Relaxed structures from a DFT study of Sc substituting for Al at the coincidence interface of Al3Sc(111) with Ru(0001)

They can include metastable forms and reference structures, such as a clean host or a free molecule. Learned potentials proposed many of the starting structures, and made any amorphous part.

A periodic cell (Al53Ru52Sc19), relaxed in r2SCAN with the first 25 atoms held:
124
Lattice="8.6688 5.0049 0 -8.6688 5.0049 0 0 0 22.5399" pbc="T T T"
Ru -1.45 5.388 18.533
Ru 0.716 7.213 18.533
Ru -1.947 8.177 18.533
Ru -0.723 2.644 18.589
Ru -3.371 3.463 18.593
Ru 3.981 3.914 18.589
Ru -5.94 4.21 18.589
Ru 1.167 4.574 18.629
Ru 6.015 5.798 18.593
Ru -3.961 6.318 18.629
Ru 3.344 6.512 18.593
Ru 0.113 9.886 18.629
Ru 1.996 1.921 18.665
Al 3.461 2.65 20.705
Al -2.259 2.723 20.696
Al 0.632 2.825 20.705
Al 4.818 5.204 20.696
Al -6.774 5.293 20.705
Al 3.428 7.845 20.696
Al -0.73 5.262 20.84
Al -2.417 7.616 20.84
Al 0.465 7.9 20.84
Sc -3.724 5.145 20.895
Sc 7.648 5.263 20.895
Sc 2.064 5.365 20.895
Al 0.567 1.085 0.631
Sc -0.867 3.563 0.648
Al 2.016 3.576 0.632
Al -5.223 6.083 0.635
Sc 2.021 8.607 0.649
Al -3.763 3.558 0.659
Sc 4.878 3.579 0.65
Al -2.302 6.074 0.667
Al 0.562 6.109 0.668
Al 3.471 6.101 0.659
Al 6.322 6.089 0.664
Al -0.9 8.574 0.67
Al -0.869 1.909 3.008
Sc 2.019 1.908 2.995
Al -5.212 4.409 3.014
Al -2.307 4.405 3.019
Al 0.576 4.407 3.006
Al 3.469 4.405 3.015
Al 6.345 4.407 3.022
Al -3.763 6.914 3.012
Sc -0.87 6.915 3.011
Al 2.018 6.921 3.021
Sc 4.906 6.911 3.007
Al 0.577 9.416 3.013
Al -2.313 2.736 5.362
Al 0.586 2.738 5.362
Al 3.477 2.734 5.374
Al -6.641 5.235 5.375
Sc -3.757 5.238 5.367
Al -0.864 5.238 5.354
Sc 2.029 5.229 5.379
Al 4.92 5.235 5.374
Sc 7.811 5.247 5.381
Al 0.593 7.747 5.366
Al 3.463 7.737 5.373
Al -2.312 7.752 5.363
Al -3.772 3.511 7.702
Sc -0.86 3.583 7.692
Sc 4.96 3.575 7.749
Al 0.606 6.043 7.727
Al 3.481 6.034 7.727
Al -2.274 6.089 7.682
Al 6.387 6.092 7.735
Al -0.845 8.605 7.71
Al 0.579 1.077 7.759
Al 2.052 3.564 7.75
Al -5.16 6.025 7.752
Sc 2.011 8.534 7.758
Sc -0.825 6.969 10.021
Sc 2.082 1.872 10.073
Sc 4.892 6.816 10.062
Al -0.827 2.157 10.197
Al 3.587 4.286 10.18
Al 0.56 4.377 10.205
Al 6.586 4.539 10.175
Sc -2.604 4.586 10.209
Al 1.998 6.623 10.196
Al 0.549 9.48 10.235
Al -5.525 4.169 10.31
Al -3.69 7.141 10.302
Ru -1.174 1.048 12.339
Ru 0.843 3.02 12.331
Ru 2.82 5.091 12.34
Ru -7.059 5.364 12.346
Ru 0.195 5.784 12.28
Ru -0.502 8.466 12.316
Ru 3.536 2.363 12.362
Ru -1.755 3.735 12.378
Ru 5.464 4.244 12.352
Ru -4.389 4.66 12.394
Ru -2.441 6.539 12.371
Ru 2.252 7.73 12.39
Ru 4.889 6.963 12.525
Ru 3.945 3.87 14.447
Ru 1.287 4.589 14.422
Ru -1.337 5.372 14.425
Ru 0.651 7.308 14.411
Ru -2.021 8.107 14.428
Ru 0.029 9.991 14.435
Ru 1.995 1.919 14.457
Ru -0.664 2.64 14.454
Ru -3.33 3.491 14.496
Ru -5.985 4.256 14.467
Ru 5.993 5.752 14.476
Ru -4.025 6.206 14.458
Ru 3.302 6.545 14.48
Ru -1.078 1.11 16.518
Ru 3.528 2.338 16.531
Ru 0.871 3.052 16.523
Ru -1.777 3.834 16.518
Ru 5.529 4.242 16.517
Ru -4.443 4.678 16.531
Ru 2.82 4.984 16.52
Ru -7.097 5.394 16.527
Ru 0.192 5.751 16.474
Ru -2.452 6.579 16.479
Ru 4.882 6.929 16.519
Ru 2.218 7.705 16.517
Ru -0.423 8.455 16.475

A periodic cell (Al53Ru52Sc19), relaxed in r2SCAN with the first 25 atoms held:
124
Lattice="8.6688 5.0049 0 -8.6688 5.0049 0 0 0 22.5399" pbc="T T T"
Ru -1.45 5.388 18.533
Ru 0.716 7.213 18.533
Ru -1.947 8.177 18.533
Ru -0.723 2.644 18.589
Ru -3.371 3.463 18.593
Ru 3.981 3.914 18.589
Ru -5.94 4.21 18.589
Ru 1.167 4.574 18.629
Ru 6.015 5.798 18.593
Ru -3.961 6.318 18.629
Ru 3.344 6.512 18.593
Ru 0.113 9.886 18.629
Ru 1.996 1.921 18.665
Al 3.461 2.65 20.705
Al -2.259 2.723 20.696
Al 0.632 2.825 20.705
Al 4.818 5.204 20.696
Al -6.774 5.293 20.705
Al 3.428 7.845 20.696
Al -0.73 5.262 20.84
Al -2.417 7.616 20.84
Al 0.465 7.9 20.84
Sc -3.724 5.145 20.895
Sc 7.648 5.263 20.895
Sc 2.064 5.365 20.895
Al 0.543 1.081 0.636
Al 1.991 3.57 0.632
Sc 4.853 3.574 0.65
Al -5.245 6.077 0.636
Sc 1.996 8.602 0.649
Al -3.787 3.554 0.661
Sc -0.892 3.557 0.652
Al -2.326 6.068 0.671
Al 0.541 6.103 0.671
Al 3.448 6.097 0.666
Al 6.298 6.083 0.663
Al -0.924 8.567 0.669
Al -0.91 1.902 3.017
Sc 1.976 1.898 2.999
Al -5.251 4.4 3.017
Al -2.348 4.398 3.025
Al 0.535 4.401 3.013
Al 3.425 4.399 3.018
Al 6.301 4.395 3.026
Al -3.804 6.906 3.016
Sc -0.911 6.907 3.011
Al 1.98 6.918 3.028
Sc 4.871 6.904 3.013
Al 0.535 9.407 3.013
Al -2.364 2.725 5.383
Al 0.524 2.724 5.377
Al 3.42 2.72 5.368
Al -6.702 5.225 5.378
Sc -3.814 5.22 5.389
Al -0.922 5.226 5.353
Sc 1.972 5.218 5.39
Al 4.865 5.229 5.381
Sc 7.749 5.225 5.384
Al -2.37 7.734 5.368
Al 0.537 7.732 5.367
Al 3.414 7.721 5.374
Sc 4.872 3.545 7.734
Sc -0.941 3.629 7.711
Al -5.262 6.027 7.734
Al 3.418 6.021 7.731
Al -2.406 6.059 7.733
Al 0.535 6.052 7.724
Sc 1.96 8.525 7.737
Al -0.916 8.577 7.73
Al 0.485 1.063 7.769
Al -3.833 3.537 7.754
Al 1.973 3.551 7.752
Al 6.327 6.077 7.779
Sc -0.932 6.844 10.027
Sc 2.035 1.878 10.066
Sc 4.725 6.853 10.077
Al 3.641 4.223 10.217
Al -5.536 4.256 10.241
Al -2.673 4.529 10.199
Al 6.496 4.464 10.155
Al 1.898 6.718 10.184
Al -3.789 6.911 10.236
Al 0.488 9.424 10.199
Sc -0.927 2.172 10.299
Al 0.663 4.429 10.253
Ru 3.542 2.357 12.336
Ru -4.346 4.637 12.331
Ru 2.826 5.096 12.327
Ru -7.085 5.377 12.303
Ru 0.257 5.826 12.331
Ru -2.417 6.507 12.326
Ru -0.488 8.441 12.318
Ru -1.169 0.982 12.373
Ru 0.874 3.053 12.36
Ru -1.763 3.83 12.391
Ru 5.472 4.256 12.381
Ru 2.298 7.739 12.383
Ru 4.942 6.932 12.524
Ru 2 1.914 14.444
Ru -0.655 2.652 14.445
Ru 3.945 3.863 14.443
Ru -5.965 4.267 14.438
Ru 1.311 4.6 14.443
Ru -8.624 4.989 14.447
Ru -1.32 5.391 14.432
Ru -4.011 6.197 14.434
Ru 0.683 7.327 14.421
Ru -2.016 8.086 14.42
Ru -3.321 3.492 14.477
Ru 6.006 5.748 14.503
Ru 3.318 6.545 14.479
Ru -1.069 1.115 16.524
Ru 3.536 2.33 16.525
Ru 0.878 3.05 16.526
Ru -1.775 3.837 16.516
Ru 5.534 4.233 16.521
Ru -4.437 4.679 16.523
Ru 2.832 4.989 16.523
Ru -7.084 5.393 16.526
Ru 0.2 5.756 16.477
Ru -2.455 6.576 16.477
Ru 4.889 6.934 16.52
Ru 2.235 7.713 16.518
Ru -0.417 8.456 16.478

A periodic cell (Al53Ru52Sc19), relaxed in r2SCAN with the first 25 atoms held:
124
Lattice="8.6688 5.0049 0 -8.6688 5.0049 0 0 0 22.5399" pbc="T T T"
Ru -1.45 5.388 18.533
Ru 0.716 7.213 18.533
Ru -1.947 8.177 18.533
Ru -0.723 2.644 18.589
Ru -3.371 3.463 18.593
Ru 3.981 3.914 18.589
Ru -5.94 4.21 18.589
Ru 1.167 4.574 18.629
Ru 6.015 5.798 18.593
Ru -3.961 6.318 18.629
Ru 3.344 6.512 18.593
Ru 0.113 9.886 18.629
Ru 1.996 1.921 18.665
Al 3.461 2.65 20.705
Al -2.259 2.723 20.696
Al 0.632 2.825 20.705
Al 4.818 5.204 20.696
Al -6.774 5.293 20.705
Al 3.428 7.845 20.696
Al -0.73 5.262 20.84
Al -2.417 7.616 20.84
Al 0.465 7.9 20.84
Sc -3.724 5.145 20.895
Sc 7.648 5.263 20.895
Sc 2.064 5.365 20.895
Al 0.553 1.105 0.634
Sc -0.881 3.582 0.65
Al 2.001 3.593 0.634
Al -5.234 6.1 0.634
Sc 2.006 8.627 0.649
Al -3.776 3.575 0.663
Sc 4.863 3.597 0.65
Al -2.316 6.091 0.67
Al 0.551 6.127 0.669
Al 3.457 6.12 0.661
Al 6.308 6.107 0.663
Al -0.914 8.59 0.671
Al -0.893 1.946 3.016
Sc 1.996 1.937 2.997
Al -5.234 4.44 3.016
Al -2.329 4.434 3.024
Al 0.554 4.438 3.011
Al 3.442 4.439 3.013
Al 6.321 4.437 3.023
Al -3.785 6.943 3.013
Sc -0.893 6.943 3.015
Sc 4.885 6.943 3.01
Al 1.996 6.958 3.026
Al 0.549 9.448 3.011
Al -2.343 2.784 5.379
Al 0.548 2.784 5.366
Al 3.441 2.777 5.37
Al -6.678 5.277 5.374
Sc -3.787 5.277 5.376
Al -0.895 5.275 5.366
Sc 2 5.279 5.383
Al 4.889 5.287 5.368
Sc 7.773 5.288 5.385
Al -2.34 7.786 5.367
Al 0.562 7.787 5.365
Al 3.437 7.783 5.38
Al 0.522 1.128 7.732
Al -3.814 3.637 7.75
Sc -0.899 3.642 7.731
Al 2.02 3.635 7.743
Sc 4.917 3.648 7.703
Al -5.247 6.113 7.733
Al -2.351 6.13 7.739
Al 0.573 6.098 7.714
Al -0.895 8.649 7.732
Al 3.462 6.111 7.751
Al 6.339 6.162 7.751
Sc 1.96 8.594 7.753
Sc 1.926 1.951 10.042
Sc -0.797 6.963 10.014
Sc 4.89 7.006 10.1
Al -0.887 2.226 10.227
Al 3.606 4.345 10.181
Al 0.583 4.439 10.209
Al -2.381 4.558 10.19
Al 6.529 4.569 10.168
Al 2.017 6.678 10.176
Al 0.507 9.501 10.243
Al -5.528 4.332 10.253
Sc -3.794 6.898 10.3
Ru -1.166 1.025 12.322
Ru 3.467 2.4 12.345
Ru 0.836 3.039 12.329
Ru -4.323 4.603 12.334
Ru -7.06 5.373 12.338
Ru 0.228 5.788 12.315
Ru -2.355 6.453 12.338
Ru -0.502 8.446 12.32
Ru -1.779 3.738 12.41
Ru 5.462 4.232 12.351
Ru 2.815 5.082 12.361
Ru 2.288 7.746 12.369
Ru 4.88 6.912 12.553
Ru -5.964 4.26 14.439
Ru 1.297 4.578 14.44
Ru -1.327 5.352 14.438
Ru -4.018 6.192 14.424
Ru 0.67 7.314 14.409
Ru -2.027 8.074 14.414
Ru 0.032 9.983 14.43
Ru 1.992 1.912 14.461
Ru -0.656 2.62 14.451
Ru -3.325 3.468 14.501
Ru 3.955 3.858 14.46
Ru 6.014 5.733 14.484
Ru 3.296 6.541 14.49
Ru -1.07 1.101 16.524
Ru 3.536 2.325 16.526
Ru 0.872 3.046 16.53
Ru -1.774 3.825 16.52
Ru 5.537 4.229 16.52
Ru -4.439 4.677 16.525
Ru 2.824 4.98 16.526
Ru -7.089 5.385 16.524
Ru 0.201 5.752 16.476
Ru -2.457 6.568 16.473
Ru 4.886 6.917 16.52
Ru 2.224 7.711 16.516
Ru -0.422 8.448 16.471

A periodic cell (Al53Ru52Sc19), relaxed in r2SCAN with the first 25 atoms held:
124
Lattice="8.6688 5.0049 0 -8.6688 5.0049 0 0 0 22.5399" pbc="T T T"
Ru -1.45 5.388 18.533
Ru 0.716 7.213 18.533
Ru -1.947 8.177 18.533
Ru -0.723 2.644 18.589
Ru -3.371 3.463 18.593
Ru 3.981 3.914 18.589
Ru -5.94 4.21 18.589
Ru 1.167 4.574 18.629
Ru 6.015 5.798 18.593
Ru -3.961 6.318 18.629
Ru 3.344 6.512 18.593
Ru 0.113 9.886 18.629
Ru 1.996 1.921 18.665
Al 3.461 2.65 20.705
Al -2.259 2.723 20.696
Al 0.632 2.825 20.705
Al 4.818 5.204 20.696
Al -6.774 5.293 20.705
Al 3.428 7.845 20.696
Al -0.73 5.262 20.84
Al -2.417 7.616 20.84
Al 0.465 7.9 20.84
Sc -3.724 5.145 20.895
Sc 7.648 5.263 20.895
Sc 2.064 5.365 20.895
Al 0.55 1.103 0.632
Sc -0.885 3.578 0.65
Al 1.996 3.592 0.632
Sc 4.858 3.598 0.644
Al -5.241 6.102 0.63
Sc 2.004 8.624 0.648
Al -3.78 3.573 0.661
Al -2.317 6.092 0.666
Al 0.546 6.126 0.668
Al 3.453 6.119 0.662
Al 6.305 6.106 0.662
Al -0.917 8.589 0.671
Al -0.899 1.943 3.021
Sc 1.988 1.933 2.997
Al -5.243 4.433 3.009
Al -2.331 4.428 3.019
Al 0.55 4.436 3.007
Al 3.435 4.44 3.01
Al 6.315 4.436 3.02
Sc -0.899 6.94 3.016
Sc 4.88 6.939 3.012
Al -3.792 6.954 2.992
Al 1.991 6.956 3.029
Al 0.541 9.444 3.006
Sc -3.793 5.324 5.324
Al -2.362 2.791 5.408
Al 0.54 2.78 5.371
Al 3.434 2.799 5.365
Al -6.68 5.263 5.374
Al -0.909 5.262 5.364
Sc 1.979 5.272 5.384
Al 4.88 5.291 5.383
Sc 7.775 5.283 5.382
Al -2.351 7.807 5.364
Al 0.55 7.782 5.363
Al 3.434 7.785 5.405
Sc 4.913 3.625 7.737
Sc -0.847 3.659 7.749
Al -2.343 6.144 7.709
Al 0.557 6.1 7.735
Al -5.293 6.152 7.692
Al -0.923 8.655 7.735
Al 0.506 1.131 7.751
Al 2.029 3.637 7.759
Al 3.445 6.098 7.76
Al 6.33 6.161 7.761
Sc 1.876 8.589 7.767
Sc -3.852 3.699 7.867
Sc -0.879 6.954 10.033
Sc 1.971 1.928 10.062
Al -0.905 2.252 10.227
Al 3.644 4.259 10.218
Al 0.583 4.43 10.239
Al 6.536 4.539 10.175
Al 1.963 6.695 10.187
Al -3.79 6.929 10.214
Sc 4.864 6.906 10.182
Al -5.521 4.272 10.278
Al -2.53 4.583 10.26
Al 0.505 9.482 10.254
Ru -1.165 1.04 12.313
Ru 3.539 2.346 12.322
Ru 0.844 3.03 12.337
Ru 2.821 5.093 12.339
Ru -7.047 5.363 12.333
Ru 0.234 5.804 12.322
Ru -2.425 6.475 12.304
Ru -0.498 8.446 12.323
Ru -1.764 3.757 12.413
Ru 5.475 4.243 12.367
Ru -4.342 4.614 12.38
Ru 2.278 7.733 12.388
Ru 4.888 6.899 12.579
Ru 1.999 1.916 14.448
Ru 3.949 3.855 14.44
Ru 1.3 4.581 14.433
Ru -1.327 5.369 14.422
Ru -4.014 6.193 14.434
Ru 0.667 7.316 14.422
Ru -2.021 8.074 14.414
Ru 0.036 9.987 14.43
Ru -0.656 2.621 14.452
Ru -3.317 3.484 14.507
Ru -5.966 4.255 14.452
Ru 6.025 5.724 14.493
Ru 3.292 6.535 14.5
Ru -1.066 1.104 16.526
Ru 3.535 2.327 16.525
Ru 0.874 3.047 16.526
Ru -1.767 3.829 16.521
Ru 5.535 4.225 16.519
Ru -4.438 4.678 16.531
Ru 2.825 4.975 16.525
Ru -7.088 5.388 16.524
Ru 0.199 5.75 16.475
Ru -2.453 6.57 16.473
Ru 4.888 6.918 16.52
Ru 2.223 7.711 16.522
Ru -0.422 8.453 16.473

A periodic cell (Al53Ru52Sc19), relaxed in r2SCAN with the first 25 atoms held:
124
Lattice="8.6688 5.0049 0 -8.6688 5.0049 0 0 0 22.5399" pbc="T T T"
Ru -1.45 5.388 18.533
Ru 0.716 7.213 18.533
Ru -1.947 8.177 18.533
Ru -0.723 2.644 18.589
Ru -3.371 3.463 18.593
Ru 3.981 3.914 18.589
Ru -5.94 4.21 18.589
Ru 1.167 4.574 18.629
Ru 6.015 5.798 18.593
Ru -3.961 6.318 18.629
Ru 3.344 6.512 18.593
Ru 0.113 9.886 18.629
Ru 1.996 1.921 18.665
Al 3.461 2.65 20.705
Al -2.259 2.723 20.696
Al 0.632 2.825 20.705
Al 4.818 5.204 20.696
Al -6.774 5.293 20.705
Al 3.428 7.845 20.696
Al -0.73 5.262 20.84
Al -2.417 7.616 20.84
Al 0.465 7.9 20.84
Sc -3.724 5.145 20.895
Sc 7.648 5.263 20.895
Sc 2.064 5.365 20.895
Al 0.551 1.087 0.632
Al 1.995 3.576 0.636
Sc 4.856 3.578 0.646
Al -5.239 6.082 0.636
Al -3.78 3.56 0.663
Sc -0.884 3.562 0.651
Al -2.319 6.073 0.67
Al 0.547 6.107 0.671
Al 3.451 6.102 0.664
Al 6.3 6.089 0.661
Al -0.919 8.57 0.668
Sc 2.004 8.607 0.651
Al -0.896 1.914 3.012
Sc 1.988 1.906 3.003
Al -5.245 4.409 3.025
Al -2.338 4.409 3.021
Al 0.542 4.401 3.024
Al 3.431 4.406 3.015
Al 6.302 4.397 3.007
Al -3.796 6.908 3.01
Sc -0.897 6.911 3.016
Al 1.992 6.917 3.022
Sc 4.88 6.915 3.013
Al 0.548 9.415 3.008
Sc 7.728 5.217 5.331
Al -2.336 2.746 5.375
Al 0.535 2.725 5.414
Al 3.43 2.732 5.382
Al -6.7 5.242 5.415
Sc -3.792 5.234 5.387
Al -0.903 5.232 5.372
Sc 1.988 5.24 5.392
Al 4.863 5.234 5.37
Al -2.368 7.736 5.362
Al 0.564 7.748 5.361
Al 3.435 7.736 5.378
Sc 4.914 3.573 7.738
Al 0.566 6.033 7.746
Al -2.394 6.087 7.748
Al 6.251 6.132 7.68
Al -0.905 8.51 7.675
Sc 2 8.46 7.75
Al -3.833 3.583 7.753
Al 2.002 3.559 7.77
Sc -0.971 3.666 7.769
Al 3.455 6.019 7.764
Al -5.255 6.052 7.756
Sc 0.42 1.015 7.905
Sc -0.862 6.908 10.041
Sc 4.918 6.945 10.091
Sc 2.055 1.949 10.168
Al -5.448 4.309 10.192
Al 3.701 4.3 10.212
Al 0.608 4.425 10.241
Al -2.565 4.589 10.195
Al 6.633 4.566 10.166
Al 2.017 6.652 10.185
Al -3.751 6.967 10.246
Al -0.822 2.228 10.29
Al 0.603 9.407 10.316
Ru -4.337 4.635 12.326
Ru 2.82 5.094 12.331
Ru 0.244 5.817 12.324
Ru -2.411 6.508 12.324
Ru -0.503 8.465 12.336
Ru -1.169 1.049 12.372
Ru 3.563 2.371 12.353
Ru 0.844 3.05 12.357
Ru -1.757 3.77 12.365
Ru 5.488 4.267 12.35
Ru -7.04 5.383 12.375
Ru 2.272 7.767 12.355
Ru 4.887 6.929 12.544
Ru 3.957 3.871 14.446
Ru 1.304 4.598 14.442
Ru -8.63 4.991 14.443
Ru -1.325 5.371 14.417
Ru -4.01 6.192 14.439
Ru 0.674 7.322 14.416
Ru -2.028 8.087 14.419
Ru 2.003 1.931 14.461
Ru -0.664 2.645 14.454
Ru -3.317 3.492 14.479
Ru -5.961 4.262 14.451
Ru 6.005 5.742 14.491
Ru 3.295 6.55 14.48
Ru -1.071 1.112 16.525
Ru 3.539 2.334 16.526
Ru 0.874 3.053 16.528
Ru -1.775 3.835 16.518
Ru 5.534 4.235 16.52
Ru -4.435 4.676 16.525
Ru 2.828 4.986 16.524
Ru -7.084 5.393 16.528
Ru 0.196 5.756 16.476
Ru -2.451 6.572 16.474
Ru 4.885 6.93 16.516
Ru 2.227 7.712 16.519
Ru -0.421 8.455 16.473

A periodic cell (Al53Ru52Sc19), relaxed in r2SCAN with the first 25 atoms held:
124
Lattice="8.6688 5.0049 0 -8.6688 5.0049 0 0 0 22.5399" pbc="T T T"
Ru -1.45 5.388 18.533
Ru 0.716 7.213 18.533
Ru -1.947 8.177 18.533
Ru -0.723 2.644 18.589
Ru -3.371 3.463 18.593
Ru 3.981 3.914 18.589
Ru -5.94 4.21 18.589
Ru 1.167 4.574 18.629
Ru 6.015 5.798 18.593
Ru -3.961 6.318 18.629
Ru 3.344 6.512 18.593
Ru 0.113 9.886 18.629
Ru 1.996 1.921 18.665
Al 3.461 2.65 20.705
Al -2.259 2.723 20.696
Al 0.632 2.825 20.705
Al 4.818 5.204 20.696
Al -6.774 5.293 20.705
Al 3.428 7.845 20.696
Al -0.73 5.262 20.84
Al -2.417 7.616 20.84
Al 0.465 7.9 20.84
Sc -3.724 5.145 20.895
Sc 7.648 5.263 20.895
Sc 2.064 5.365 20.895
Al 0.547 1.097 0.634
Al 1.996 3.58 0.631
Sc 4.858 3.588 0.647
Al -5.24 6.09 0.635
Sc 1.999 8.619 0.65
Al -3.784 3.567 0.663
Sc -0.89 3.572 0.65
Al -2.325 6.083 0.671
Al 0.542 6.119 0.666
Al 3.455 6.113 0.659
Al 6.305 6.098 0.664
Al -0.92 8.583 0.672
Al -0.906 1.926 3.015
Sc 1.983 1.925 3.001
Al -5.246 4.428 3.016
Al -2.343 4.419 3.027
Al 0.535 4.421 3.004
Al 3.445 4.416 3
Al 6.312 4.42 3.027
Al -3.796 6.927 3.013
Sc -0.907 6.929 3.009
Al 1.984 6.946 3.016
Sc 4.873 6.926 3.015
Al 0.541 9.434 3.017
Sc 2.026 5.236 5.323
Al -2.363 2.762 5.375
Al 0.534 2.778 5.384
Al 3.447 2.752 5.375
Al -0.912 5.241 5.368
Al -6.692 5.261 5.372
Sc -3.816 5.253 5.388
Al 4.889 5.253 5.384
Sc 7.763 5.281 5.392
Al -2.347 7.763 5.379
Al 0.555 7.765 5.374
Al 3.417 7.75 5.389
Al 2.022 3.577 7.736
Al 0.507 1.106 7.762
Al -3.843 3.592 7.76
Sc -0.985 3.563 7.752
Sc 4.925 3.586 7.753
Al -5.243 6.089 7.752
Al -2.401 6.078 7.755
Sc 0.537 6.053 7.778
Al 3.454 6.06 7.751
Al 6.305 6.112 7.751
Al -0.886 8.639 7.762
Sc 1.988 8.628 7.753
Sc 1.969 1.92 10.076
Sc -0.967 6.975 10.102
Sc 4.865 6.955 10.108
Al -0.89 2.204 10.248
Al -5.487 4.319 10.242
Al 3.674 4.271 10.234
Al 0.537 4.437 10.246
Al -2.56 4.566 10.185
Al 6.56 4.601 10.185
Al 1.946 6.683 10.218
Al -3.835 6.893 10.247
Al 0.545 9.429 10.233
Ru -1.159 1.043 12.35
Ru 3.528 2.367 12.338
Ru 0.84 3.042 12.326
Ru 2.821 5.095 12.346
Ru -7.061 5.367 12.334
Ru -2.431 6.486 12.325
Ru -0.479 8.467 12.33
Ru -1.764 3.778 12.371
Ru 5.486 4.245 12.366
Ru -4.335 4.62 12.352
Ru 0.235 5.812 12.352
Ru 2.29 7.75 12.388
Ru 4.889 6.923 12.556
Ru 1.993 1.919 14.447
Ru -0.661 2.639 14.445
Ru 3.954 3.86 14.446
Ru 1.302 4.585 14.435
Ru -8.628 4.988 14.439
Ru -1.33 5.368 14.424
Ru -4.018 6.198 14.44
Ru 0.675 7.326 14.423
Ru -2.019 8.078 14.416
Ru -3.317 3.484 14.491
Ru -5.965 4.269 14.454
Ru 6.011 5.735 14.488
Ru 3.302 6.542 14.493
Ru -1.07 1.11 16.523
Ru 3.532 2.331 16.525
Ru 0.873 3.048 16.525
Ru -1.773 3.831 16.519
Ru 5.536 4.23 16.519
Ru -4.435 4.676 16.527
Ru 2.827 4.98 16.524
Ru -7.087 5.392 16.528
Ru 0.197 5.753 16.477
Ru -2.454 6.572 16.475
Ru 4.888 6.925 16.519
Ru 2.229 7.714 16.52
Ru -0.422 8.456 16.475

A periodic cell (Al53Ru52Sc19), relaxed in r2SCAN with the first 25 atoms held:
124
Lattice="8.6688 5.0049 0 -8.6688 5.0049 0 0 0 22.5399" pbc="T T T"
Ru -1.45 5.388 18.533
Ru 0.716 7.213 18.533
Ru -1.947 8.177 18.533
Ru -0.723 2.644 18.589
Ru -3.371 3.463 18.593
Ru 3.981 3.914 18.589
Ru -5.94 4.21 18.589
Ru 1.167 4.574 18.629
Ru 6.015 5.798 18.593
Ru -3.961 6.318 18.629
Ru 3.344 6.512 18.593
Ru 0.113 9.886 18.629
Ru 1.996 1.921 18.665
Al 3.461 2.65 20.705
Al -2.259 2.723 20.696
Al 0.632 2.825 20.705
Al 4.818 5.204 20.696
Al -6.774 5.293 20.705
Al 3.428 7.845 20.696
Al -0.73 5.262 20.84
Al -2.417 7.616 20.84
Al 0.465 7.9 20.84
Sc -3.724 5.145 20.895
Sc 7.648 5.263 20.895
Sc 2.064 5.365 20.895
Al 0.543 1.081 0.636
Al 1.99 3.57 0.632
Sc 4.852 3.574 0.65
Al -5.245 6.077 0.636
Sc 1.996 8.602 0.649
Al -3.787 3.554 0.661
Sc -0.892 3.557 0.652
Al -2.326 6.068 0.671
Al 0.541 6.103 0.671
Al 3.447 6.097 0.666
Al 6.297 6.083 0.663
Al -0.924 8.567 0.669
Al -0.91 1.902 3.017
Sc 1.976 1.898 2.999
Al -5.252 4.4 3.017
Al -2.348 4.398 3.025
Al 0.535 4.401 3.013
Al 3.425 4.399 3.018
Al 6.301 4.395 3.026
Al -3.804 6.906 3.016
Sc -0.911 6.907 3.011
Al 1.98 6.918 3.028
Sc 4.871 6.904 3.013
Al 0.534 9.407 3.013
Al -2.365 2.725 5.383
Al 0.523 2.724 5.377
Al 3.419 2.72 5.368
Al -6.703 5.225 5.378
Sc -3.814 5.22 5.389
Al -0.923 5.226 5.353
Sc 1.972 5.218 5.39
Al 4.864 5.229 5.381
Sc 7.749 5.225 5.384
Al -2.37 7.734 5.368
Al 0.537 7.732 5.367
Al 3.413 7.721 5.374
Sc 4.872 3.545 7.734
Sc -0.941 3.629 7.711
Al -5.263 6.027 7.734
Al 3.417 6.021 7.731
Al -2.406 6.059 7.733
Al 0.534 6.052 7.724
Sc 1.959 8.525 7.737
Al -0.916 8.577 7.73
Al 0.485 1.063 7.769
Al -3.833 3.537 7.754
Al 1.972 3.551 7.752
Al 6.326 6.077 7.779
Sc -0.933 6.844 10.027
Sc 2.035 1.878 10.066
Sc 4.724 6.853 10.078
Al 3.64 4.222 10.217
Al -5.536 4.256 10.241
Al -2.673 4.529 10.199
Al 6.496 4.464 10.155
Al 1.897 6.718 10.185
Al -3.789 6.911 10.236
Al 0.488 9.424 10.199
Sc -0.927 2.172 10.299
Al 0.662 4.429 10.253
Ru 3.542 2.357 12.336
Ru -4.346 4.637 12.331
Ru 2.827 5.096 12.327
Ru -7.085 5.377 12.303
Ru 0.257 5.826 12.331
Ru -2.417 6.507 12.326
Ru -0.488 8.44 12.318
Ru -1.169 0.982 12.372
Ru 0.874 3.053 12.36
Ru -1.762 3.83 12.391
Ru 5.472 4.256 12.381
Ru 2.299 7.739 12.383
Ru 4.942 6.932 12.524
Ru 2 1.914 14.444
Ru -0.655 2.652 14.445
Ru 3.945 3.863 14.443
Ru -5.965 4.267 14.438
Ru 1.311 4.6 14.443
Ru -8.624 4.989 14.447
Ru -1.32 5.391 14.432
Ru -4.011 6.197 14.434
Ru 0.683 7.327 14.421
Ru -2.016 8.086 14.42
Ru -3.321 3.493 14.477
Ru 6.006 5.748 14.503
Ru 3.318 6.545 14.479
Ru -1.069 1.115 16.524
Ru 3.536 2.33 16.525
Ru 0.878 3.05 16.526
Ru -1.775 3.837 16.516
Ru 5.534 4.233 16.521
Ru -4.437 4.679 16.523
Ru 2.833 4.989 16.523
Ru -7.084 5.393 16.526
Ru 0.2 5.756 16.477
Ru -2.455 6.576 16.477
Ru 4.889 6.934 16.52
Ru 2.235 7.713 16.518
Ru -0.417 8.456 16.478
